Relaxed point defects in Hf3GeN (Cmcm)

Each is one defect in a periodic cell, named by the atoms that it adds and removes. Nearby atoms may have rearranged, and its site needn't be the most stable one. Unless it was free, the lattice is the bulk crystal's, which may come from another functional.

One interstitial N atom (Ge14Hf42N15), relaxed in r2SCAN with the lattice free:
71
Lattice="0 0 8.5542 11.9818 5.5458 0 23.9636 22.1834 0" pbc="T T T"
Hf 15.408 9.616 0.357
Hf 17.119 15.164 0.44
Hf 20.562 15.163 0.44
Hf 25.678 20.71 0.44
Hf 34.216 26.255 0.44
Hf 6.844 4.069 0.458
Hf 11.989 9.615 0.458
Ge 5.207 2.618 2.134
Hf 8.537 6.144 2.134
Hf 11.958 6.089 2.134
Ge 10.274 8.236 2.134
Ge 13.626 8.164 2.134
N 15.408 10.531 2.134
Hf 13.7 11.71 2.134
Hf 17.115 11.71 2.134
Ge 15.408 13.83 2.134
Ge 18.851 13.839 2.134
Hf 18.857 17.181 2.134
Hf 22.278 17.236 2.134
Ge 23.945 19.385 2.134
Hf 27.389 22.765 2.134
Ge 32.523 24.873 2.134
Hf 6.844 4.069 3.811
Hf 11.989 9.615 3.811
Hf 17.119 15.164 3.828
Hf 20.562 15.163 3.828
Hf 25.678 20.71 3.828
Hf 34.216 26.255 3.828
Hf 15.408 9.616 3.911
N 8.549 5.527 4.275
N 13.713 11.095 4.302
N 17.102 11.095 4.302
N 18.841 16.612 4.28
N 22.266 16.619 4.275
N 23.956 22.158 4.28
N 27.389 22.163 4.273
Hf 1.705 1.425 4.722
Hf 10.263 6.976 4.721
Hf 18.836 12.536 4.739
Hf 20.552 18.068 4.721
Hf 23.961 18.081 4.739
Hf 29.11 23.608 4.722
Hf 15.408 12.58 4.791
Ge 3.426 2.75 6.411
Hf 8.552 4.906 6.411
Ge 11.974 8.332 6.411
Hf 13.648 10.436 6.411
Hf 17.167 10.436 6.411
Ge 17.136 13.929 6.411
Ge 20.55 13.899 6.411
Hf 18.848 16.006 6.411
Hf 22.263 15.998 6.411
Ge 22.247 19.444 6.411
Ge 25.66 19.475 6.411
Hf 23.949 21.552 6.411
Hf 27.389 21.553 6.411
Ge 30.823 24.969 6.411
Hf 15.408 12.58 8.031
Hf 1.705 1.425 8.101
Hf 10.263 6.976 8.101
Hf 18.836 12.536 8.083
Hf 20.552 18.068 8.101
Hf 23.961 18.081 8.083
Hf 29.11 23.608 8.101
N 8.549 5.527 8.548
N 13.713 11.095 8.521
N 17.102 11.095 8.521
N 18.841 16.612 8.542
N 22.266 16.619 8.548
N 23.956 22.158 8.542
N 27.389 22.163 8.55
